Relaxed structures from a DFT study of H2O2 adsorbed on hydroxylated monoclinic ZrO2(-111), with 4.5 bridging OH per nm²

They can include metastable forms and reference structures, such as a clean host or a free molecule. Learned potentials proposed many of the starting structures, and made any amorphous part.

A slab (H14O80Zr36), relaxed in r2SCAN+rVV10 with the first 45 atoms held:
130
Lattice="11.9703 0 0 -4.9808 11.1149 0 0 0 27" pbc="T T F"
H 0.136 2.003 5.001
H 6.455 5.707 5.001
H 0.808 9.414 5
H 7.439 2.711 5.131
H 1.79 6.416 5.131
H -3.862 10.115 5.135
O -0.314 2.757 5.399
O 6.005 6.461 5.4
O 0.357 10.167 5.4
O 7.946 3.331 5.665
O 2.297 7.037 5.664
O -3.355 10.739 5.665
O 10.665 0.424 6.316
O 5.014 4.129 6.315
O -0.636 7.834 6.316
O 4.149 0.677 6.63
O 8.146 0.699 6.563
Zr 9.684 2.355 6.648
O -1.501 4.382 6.631
O 2.496 4.404 6.561
Zr 4.033 6.059 6.648
O -3.155 8.109 6.562
O 4.819 8.087 6.63
Zr -1.617 9.764 6.647
Zr 3.741 2.632 7.046
Zr -1.91 6.337 7.046
Zr 4.411 10.042 7.046
Zr 6.226 0.108 7.101
Zr 0.575 3.813 7.1
Zr 6.894 7.518 7.101
O 1.75 2.014 7.175
O 8.07 5.719 7.178
O 2.42 9.424 7.178
Zr 0.501 0.4 7.405
Zr 6.821 4.106 7.405
Zr 1.17 7.811 7.405
O 5.89 2.14 7.743
O 0.24 5.845 7.743
O 6.559 9.55 7.743
O -0.659 2.231 8.026
O 5.661 5.936 8.027
O 0.011 9.641 8.027
O 8.57 3.07 8.241
O 2.919 6.775 8.241
O -2.731 10.48 8.24
O 3.801 3.02 8.979
O -1.859 6.707 8.99
O 4.471 10.424 8.987
O 6.685 0.194 9.312
O 1.024 3.904 9.315
O 7.356 7.598 9.323
O 0.238 0.311 9.545
O 6.569 4.021 9.547
O 0.908 7.725 9.542
Zr 5.559 2.031 9.837
Zr -0.092 5.74 9.846
Zr 6.231 9.439 9.851
O 4.248 0.462 10.011
O 4.917 7.875 10.012
O -1.405 4.167 10.054
Zr -0.271 2.334 10.173
Zr 6.038 6.04 10.178
Zr 0.383 9.748 10.167
Zr 8.625 3.548 10.281
Zr 2.97 7.265 10.256
Zr -2.683 10.968 10.258
O 9.742 1.727 10.439
O 4.094 5.435 10.418
O -1.565 9.134 10.411
Zr 8.425 0.154 10.568
Zr 2.77 3.866 10.572
Zr -2.879 7.571 10.59
O 1.796 1.874 10.855
O 8.106 5.559 10.91
O 2.445 9.286 10.878
O 7.299 1.995 11.106
O 1.654 5.709 11.102
O -4.005 9.405 11.115
O 4.536 2.889 11.417
O -1.112 6.607 11.438
O 5.209 10.301 11.446
O -0.197 2.784 12.19
O 6.094 6.548 12.2
O 0.438 10.229 12.191
O 3.344 7.372 12.392
O -2.326 11.064 12.392
O 8.984 3.625 12.517
O 8.1 0.057 12.664
O 2.453 3.758 12.666
O -3.217 7.464 12.69
Zr 1.541 1.769 13.024
Zr 7.84 5.481 13.043
Zr 2.182 9.19 13.022
O 6.565 3.882 13.244
O 0.244 0.172 13.283
Zr 7.721 2.046 13.307
Zr 2.141 5.802 13.316
O 0.939 7.6 13.276
Zr -3.556 9.499 13.333
Zr 4.577 3.264 13.353
Zr -1.07 6.99 13.377
Zr 5.245 10.693 13.391
O 5.804 1.473 13.783
Zr -1.197 3.653 13.804
O 0.185 5.234 13.755
O 4.186 5.229 13.781
Zr 4.972 7.263 13.79
O -1.477 8.937 13.79
Zr -0.687 10.957 13.781
O 6.486 8.909 13.872
O 9.706 1.51 14.03
O 3.339 1.753 14.1
O -2.343 5.489 14.133
O 3.983 9.193 14.111
O 0.529 2.622 14.668
O 6.691 6.254 14.775
O 1.06 9.993 14.758
O 3.02 6.86 15.021
O -2.65 10.558 15.029
H 1.565 10.587 15.322
O 7.83 2.858 15.426
H 7.212 6.822 15.354
H 2.565 7.604 15.432
H 1.904 0.195 15.453
H 0.272 2.317 15.555
H 7.195 3.551 15.639
H 8.773 3.187 15.723
H 10.216 1.608 15.765
O 10.208 3.472 15.856
O 10.581 2.202 16.464

A slab (H14O80Zr36), relaxed in r2SCAN+rVV10 with the first 45 atoms held:
130
Lattice="11.9703 0 0 -4.9808 11.1149 0 0 0 27" pbc="T T F"
H 0.136 2.003 5.001
H 6.455 5.707 5.001
H 0.808 9.414 5
H 7.439 2.711 5.131
H 1.79 6.416 5.131
H -3.862 10.115 5.135
O -0.314 2.757 5.399
O 6.005 6.461 5.4
O 0.357 10.167 5.4
O 7.946 3.331 5.665
O 2.297 7.037 5.664
O -3.355 10.739 5.665
O 10.665 0.424 6.316
O 5.014 4.129 6.315
O -0.636 7.834 6.316
O 4.149 0.677 6.63
O 8.146 0.699 6.563
Zr 9.684 2.355 6.648
O -1.501 4.382 6.631
O 2.496 4.404 6.561
Zr 4.033 6.059 6.648
O -3.155 8.109 6.562
O 4.819 8.087 6.63
Zr -1.617 9.764 6.647
Zr 3.741 2.632 7.046
Zr -1.91 6.337 7.046
Zr 4.411 10.042 7.046
Zr 6.226 0.108 7.101
Zr 0.575 3.813 7.1
Zr 6.894 7.518 7.101
O 1.75 2.014 7.175
O 8.07 5.719 7.178
O 2.42 9.424 7.178
Zr 0.501 0.4 7.405
Zr 6.821 4.106 7.405
Zr 1.17 7.811 7.405
O 5.89 2.14 7.743
O 0.24 5.845 7.743
O 6.559 9.55 7.743
O -0.659 2.231 8.026
O 5.661 5.936 8.027
O 0.011 9.641 8.027
O 8.57 3.07 8.241
O 2.919 6.775 8.241
O -2.731 10.48 8.24
O 3.799 3.02 8.978
O -1.86 6.702 8.994
O 4.471 10.431 8.988
O 6.685 0.188 9.31
O 1.025 3.905 9.311
O 7.356 7.597 9.326
O 0.239 0.31 9.544
O 6.567 4.026 9.543
O 0.909 7.724 9.545
Zr 5.564 2.029 9.838
Zr -0.094 5.736 9.846
Zr 6.228 9.443 9.854
O 4.251 0.461 10.019
O 4.918 7.878 10.016
O -1.405 4.165 10.051
Zr -0.271 2.332 10.159
Zr 6.038 6.042 10.174
Zr 0.388 9.746 10.17
Zr 8.618 3.545 10.282
Zr 2.969 7.268 10.258
Zr -2.678 10.96 10.254
O 9.75 1.73 10.443
O 4.089 5.442 10.411
O -1.564 9.125 10.407
Zr 8.424 0.161 10.579
Zr 2.774 3.873 10.568
Zr -2.879 7.562 10.595
O 1.8 1.872 10.848
O 8.095 5.557 10.918
O 2.453 9.291 10.882
O 7.3 1.996 11.082
O 1.65 5.707 11.107
O -3.999 9.4 11.113
O 4.545 2.916 11.411
O -1.112 6.59 11.451
O 5.207 10.304 11.451
O -0.182 2.812 12.181
O 6.086 6.532 12.206
O 0.434 10.192 12.192
O 3.336 7.373 12.393
O -2.296 11.067 12.385
O 8.967 3.645 12.517
O 8.102 0.059 12.686
O 2.452 3.754 12.663
O -3.214 7.453 12.699
Zr 1.565 1.763 13.002
Zr 2.186 9.19 13.026
Zr 7.815 5.48 13.056
O 0.258 0.179 13.209
O 6.577 3.872 13.345
Zr 2.136 5.798 13.318
O 0.936 7.586 13.29
Zr -3.555 9.496 13.325
Zr 7.722 2.035 13.365
Zr 4.577 3.26 13.352
Zr -1.061 6.981 13.387
Zr 5.26 10.721 13.394
O 5.741 1.444 13.677
Zr -1.22 3.577 13.761
O 0.186 5.202 13.822
O 4.175 5.234 13.779
Zr 4.963 7.273 13.795
O -1.474 8.92 13.806
Zr -0.685 10.958 13.777
O 9.802 1.585 13.899
O 6.496 8.931 13.871
O 3.312 1.777 14.134
O 3.993 9.198 14.106
O -2.351 5.472 14.172
O 0.492 2.54 14.685
O 6.685 6.305 14.774
O 1.076 10.015 14.758
O 3.021 6.865 15.025
O -2.677 10.561 15.013
H 7.183 6.896 15.347
H 1.597 10.632 15.285
H 1.85 0.194 15.417
O 7.813 2.285 15.443
H 2.567 7.61 15.436
H 0.875 2.918 15.48
H 9.09 2.837 15.831
H 7.074 2.688 15.907
O 10.024 3.32 15.905
H 9.543 5.134 15.885
O 9.701 4.526 16.646

A slab (H14O80Zr36), relaxed in r2SCAN+rVV10 with the first 45 atoms held:
130
Lattice="11.9703 0 0 -4.9808 11.1149 0 0 0 27" pbc="T T F"
H 0.136 2.003 5.001
H 6.455 5.707 5.001
H 0.808 9.414 5
H 7.439 2.711 5.131
H 1.79 6.416 5.131
H -3.862 10.115 5.135
O -0.314 2.757 5.399
O 6.005 6.461 5.4
O 0.357 10.167 5.4
O 7.946 3.331 5.665
O 2.297 7.037 5.664
O -3.355 10.739 5.665
O 10.665 0.424 6.316
O 5.014 4.129 6.315
O -0.636 7.834 6.316
O 4.149 0.677 6.63
O 8.146 0.699 6.563
Zr 9.684 2.355 6.648
O -1.501 4.382 6.631
O 2.496 4.404 6.561
Zr 4.033 6.059 6.648
O -3.155 8.109 6.562
O 4.819 8.087 6.63
Zr -1.617 9.764 6.647
Zr 3.741 2.632 7.046
Zr -1.91 6.337 7.046
Zr 4.411 10.042 7.046
Zr 6.226 0.108 7.101
Zr 0.575 3.813 7.1
Zr 6.894 7.518 7.101
O 1.75 2.014 7.175
O 8.07 5.719 7.178
O 2.42 9.424 7.178
Zr 0.501 0.4 7.405
Zr 6.821 4.106 7.405
Zr 1.17 7.811 7.405
O 5.89 2.14 7.743
O 0.24 5.845 7.743
O 6.559 9.55 7.743
O -0.659 2.231 8.026
O 5.661 5.936 8.027
O 0.011 9.641 8.027
O 8.57 3.07 8.241
O 2.919 6.775 8.241
O -2.731 10.48 8.24
O 3.799 3.023 8.976
O -1.858 6.706 8.994
O 4.47 10.428 8.99
O 6.685 0.187 9.31
O 1.025 3.905 9.312
O 7.357 7.601 9.326
O 0.239 0.31 9.544
O 6.566 4.024 9.545
O 0.911 7.726 9.545
Zr 5.563 2.028 9.836
Zr -0.094 5.738 9.847
Zr 6.229 9.443 9.855
O 4.25 0.458 10.012
O -1.405 4.166 10.046
O 4.917 7.879 10.01
Zr -0.276 2.334 10.16
Zr 6.04 6.044 10.178
Zr 0.388 9.747 10.17
Zr 8.616 3.547 10.28
Zr 2.97 7.27 10.257
Zr -2.677 10.956 10.251
O 9.748 1.729 10.436
O 4.093 5.439 10.42
O -1.562 9.127 10.409
Zr 8.425 0.16 10.582
Zr 2.773 3.872 10.566
Zr -2.878 7.563 10.598
O 1.797 1.869 10.847
O 8.1 5.564 10.908
O 2.451 9.292 10.885
O 7.299 1.989 11.084
O 1.654 5.708 11.104
O -4 9.403 11.12
O 4.523 2.886 11.409
O -1.107 6.592 11.452
O 5.215 10.31 11.457
O -0.182 2.812 12.184
O 6.093 6.558 12.199
O 0.438 10.211 12.196
O 3.344 7.381 12.392
O -2.305 11.062 12.386
O 8.975 3.636 12.485
O 8.103 0.062 12.691
O 2.448 3.753 12.668
O -3.213 7.453 12.701
Zr 1.564 1.756 12.986
Zr 7.831 5.477 13.048
Zr 2.188 9.192 13.029
O 6.558 3.882 13.218
O 0.261 0.191 13.268
Zr 7.724 2.058 13.347
Zr 4.577 3.262 13.344
Zr 2.143 5.803 13.31
O 0.939 7.585 13.281
Zr -3.548 9.493 13.334
Zr -1.06 6.967 13.394
Zr 5.255 10.72 13.4
O 5.766 1.463 13.743
Zr -1.242 3.59 13.76
O 0.21 5.188 13.829
O 4.181 5.231 13.773
Zr 4.975 7.276 13.789
O -1.472 8.916 13.796
Zr -0.683 10.957 13.784
O 9.8 1.586 13.898
O 6.498 8.926 13.871
O 3.313 1.769 14.117
O -2.333 5.442 14.12
O 3.993 9.2 14.112
O 0.517 2.545 14.742
O 6.685 6.267 14.766
O 1.065 9.996 14.762
O 3.025 6.861 15.022
O -2.645 10.557 15.021
H 1.032 3.189 15.241
O 7.901 2.712 15.346
H 1.576 10.585 15.327
H 1.897 0.204 15.416
H 7.199 6.8 15.381
H 2.571 7.604 15.438
H 7.194 3.256 15.704
H 9.163 3.123 15.828
O 10.169 3.441 15.965
H -0.543 2.058 16.105
O 10.713 2.328 16.722

A slab (H14O80Zr36), relaxed in r2SCAN+rVV10 with the first 45 atoms held:
130
Lattice="11.9703 0 0 -4.9808 11.1149 0 0 0 27" pbc="T T F"
H 0.136 2.003 5.001
H 6.455 5.707 5.001
H 0.808 9.414 5
H 7.439 2.711 5.131
H 1.79 6.416 5.131
H -3.862 10.115 5.135
O -0.314 2.757 5.399
O 6.005 6.461 5.4
O 0.357 10.167 5.4
O 7.946 3.331 5.665
O 2.297 7.037 5.664
O -3.355 10.739 5.665
O 10.665 0.424 6.316
O 5.014 4.129 6.315
O -0.636 7.834 6.316
O 4.149 0.677 6.63
O 8.146 0.699 6.563
Zr 9.684 2.355 6.648
O -1.501 4.382 6.631
O 2.496 4.404 6.561
Zr 4.033 6.059 6.648
O -3.155 8.109 6.562
O 4.819 8.087 6.63
Zr -1.617 9.764 6.647
Zr 3.741 2.632 7.046
Zr -1.91 6.337 7.046
Zr 4.411 10.042 7.046
Zr 6.226 0.108 7.101
Zr 0.575 3.813 7.1
Zr 6.894 7.518 7.101
O 1.75 2.014 7.175
O 8.07 5.719 7.178
O 2.42 9.424 7.178
Zr 0.501 0.4 7.405
Zr 6.821 4.106 7.405
Zr 1.17 7.811 7.405
O 5.89 2.14 7.743
O 0.24 5.845 7.743
O 6.559 9.55 7.743
O -0.659 2.231 8.026
O 5.661 5.936 8.027
O 0.011 9.641 8.027
O 8.57 3.07 8.241
O 2.919 6.775 8.241
O -2.731 10.48 8.24
O 3.797 3.024 8.978
O -1.858 6.702 8.993
O 4.472 10.43 8.986
O 6.683 0.19 9.309
O 1.024 3.905 9.312
O 7.358 7.593 9.325
O 0.24 0.313 9.542
O 6.567 4.024 9.546
O 0.911 7.725 9.545
Zr 5.56 2.032 9.841
Zr -0.093 5.736 9.845
Zr 6.231 9.44 9.848
O 4.25 0.463 10.016
O 4.917 7.877 10.007
O -1.406 4.164 10.055
Zr -0.273 2.334 10.159
Zr 6.039 6.041 10.177
Zr 0.388 9.747 10.168
Zr 8.617 3.539 10.29
Zr 2.97 7.272 10.258
Zr -2.679 10.963 10.252
O 9.751 1.727 10.444
O 4.09 5.444 10.416
O -1.564 9.128 10.406
Zr 8.422 0.161 10.575
Zr 2.774 3.875 10.57
Zr -2.877 7.564 10.592
O 1.794 1.876 10.852
O 8.104 5.552 10.92
O 2.452 9.294 10.882
O 7.295 1.992 11.089
O 1.65 5.709 11.109
O -3.997 9.402 11.108
O 4.529 2.912 11.414
O -1.106 6.595 11.447
O 5.214 10.299 11.439
O -0.193 2.814 12.19
O 6.09 6.552 12.197
O 0.435 10.194 12.19
O 3.336 7.383 12.394
O -2.294 11.067 12.383
O 8.974 3.607 12.526
O 8.13 0.065 12.678
O 2.448 3.76 12.67
O -3.213 7.46 12.692
Zr 1.564 1.768 13.004
Zr 2.184 9.201 13.029
Zr 7.824 5.477 13.053
O 0.264 0.183 13.2
O 6.561 3.887 13.271
Zr 2.134 5.807 13.319
O 0.938 7.591 13.294
Zr -3.548 9.497 13.317
Zr 7.672 2.031 13.376
Zr 4.568 3.271 13.357
Zr -1.063 6.978 13.383
Zr 5.276 10.708 13.375
O 5.725 1.448 13.647
Zr -1.228 3.573 13.771
O 0.192 5.2 13.846
O 4.173 5.246 13.776
Zr 4.965 7.276 13.788
O -1.475 8.92 13.808
Zr -0.691 10.956 13.779
O 6.5 8.938 13.867
O 9.832 1.565 14.005
O 3.307 1.779 14.138
O -2.341 5.471 14.133
O 4 9.206 14.11
O 0.491 2.533 14.707
O 6.692 6.307 14.762
O 1.075 10.035 14.751
O 3.019 6.874 15.028
O -2.68 10.562 15.012
H 1.592 10.698 15.232
H 7.198 6.907 15.319
H 1.85 0.201 15.408
H 8.847 1.111 15.436
O 7.724 2.639 15.418
H 0.946 3.001 15.411
H 2.568 7.623 15.433
O 7.872 1.192 15.59
H 9.136 3.217 15.926
O 10.071 3.593 15.999
H 9.919 4.531 16.17

A slab (H14O80Zr36), relaxed in r2SCAN+rVV10 with the first 45 atoms held:
130
Lattice="11.9703 0 0 -4.9808 11.1149 0 0 0 27" pbc="T T F"
H 0.136 2.003 5.001
H 6.455 5.707 5.001
H 0.808 9.414 5
H 7.439 2.711 5.131
H 1.79 6.416 5.131
H -3.862 10.115 5.135
O -0.314 2.757 5.399
O 6.005 6.461 5.4
O 0.357 10.167 5.4
O 7.946 3.331 5.665
O 2.297 7.037 5.664
O -3.355 10.739 5.665
O 10.665 0.424 6.316
O 5.014 4.129 6.315
O -0.636 7.834 6.316
O 4.149 0.677 6.63
O 8.146 0.699 6.563
Zr 9.684 2.355 6.648
O -1.501 4.382 6.631
O 2.496 4.404 6.561
Zr 4.033 6.059 6.648
O -3.155 8.109 6.562
O 4.819 8.087 6.63
Zr -1.617 9.764 6.647
Zr 3.741 2.632 7.046
Zr -1.91 6.337 7.046
Zr 4.411 10.042 7.046
Zr 6.226 0.108 7.101
Zr 0.575 3.813 7.1
Zr 6.894 7.518 7.101
O 1.75 2.014 7.175
O 8.07 5.719 7.178
O 2.42 9.424 7.178
Zr 0.501 0.4 7.405
Zr 6.821 4.106 7.405
Zr 1.17 7.811 7.405
O 5.89 2.14 7.743
O 0.24 5.845 7.743
O 6.559 9.55 7.743
O -0.659 2.231 8.026
O 5.661 5.936 8.027
O 0.011 9.641 8.027
O 8.57 3.07 8.241
O 2.919 6.775 8.241
O -2.731 10.48 8.24
O 3.809 3.016 8.981
O -1.855 6.73 8.987
O 4.462 10.415 8.993
O 6.691 0.19 9.325
O 1.024 3.901 9.307
O 7.359 7.607 9.322
O 0.24 0.313 9.542
O 6.561 4.019 9.543
O 0.915 7.733 9.548
Zr 6.235 9.445 9.843
Zr 5.566 2.026 9.852
Zr -0.11 5.746 9.852
O 4.247 0.467 10
O -1.413 4.165 10.004
O 4.923 7.876 10.021
Zr -0.289 2.34 10.159
Zr 6.044 6.042 10.158
Zr 0.396 9.747 10.191
Zr 8.616 3.551 10.261
Zr 2.974 7.279 10.268
Zr -2.676 10.973 10.252
O 9.734 1.723 10.421
O 4.099 5.437 10.435
O -1.552 9.141 10.435
Zr 2.776 3.862 10.546
Zr 8.417 0.148 10.604
Zr -2.862 7.564 10.602
O 1.771 1.885 10.861
O 8.091 5.578 10.887
O 2.457 9.278 10.92
O 7.298 1.996 11.121
O 1.658 5.7 11.071
O -3.989 9.41 11.116
O 4.541 2.894 11.439
O 5.223 10.306 11.443
O -1.147 6.555 11.454
O -0.231 2.83 12.185
O 6.099 6.528 12.199
O 0.478 10.313 12.19
O 2.671 0.005 12.381
O 8.975 3.665 12.402
O 3.371 7.348 12.423
O 2.458 3.768 12.64
O 8.095 0.053 12.71
O -3.22 7.453 12.715
Zr 1.517 1.798 13.007
Zr 7.862 5.479 13.029
O 0.887 7.582 13.053
Zr 2.188 9.167 13.1
Zr 2.06 5.779 13.223
O 0.276 0.193 13.276
Zr 7.738 2.087 13.339
O 6.555 3.912 13.273
Zr -3.509 9.523 13.302
Zr 4.569 3.302 13.38
Zr -1.069 6.997 13.434
Zr 5.268 10.706 13.375
Zr 5.063 7.342 13.744
O -1.476 8.98 13.69
O 5.801 1.528 13.821
O 9.834 1.538 13.795
Zr -1.358 3.546 13.773
O 0.186 5.162 13.794
O 6.529 8.907 13.84
Zr -0.67 11.006 13.756
O 4.037 5.248 14.004
O 3.301 1.817 14.119
O -2.332 5.461 14.149
O 4.038 9.183 14.079
O 0.386 2.579 14.76
O 6.708 6.278 14.771
O 0.992 9.98 14.75
O 8.615 3.14 15.032
O 2.377 7.137 14.979
O -2.614 10.562 15.021
H 0.911 3.216 15.255
H 7.222 6.869 15.33
H 1.915 0.194 15.43
H 8.152 3.885 15.431
H 0.75 9.307 15.399
H 3.814 6.045 15.567
H 0.778 7.134 15.639
O 3.647 7.008 15.72
O -0.2 7.3 15.695
H -0.541 6.678 16.346
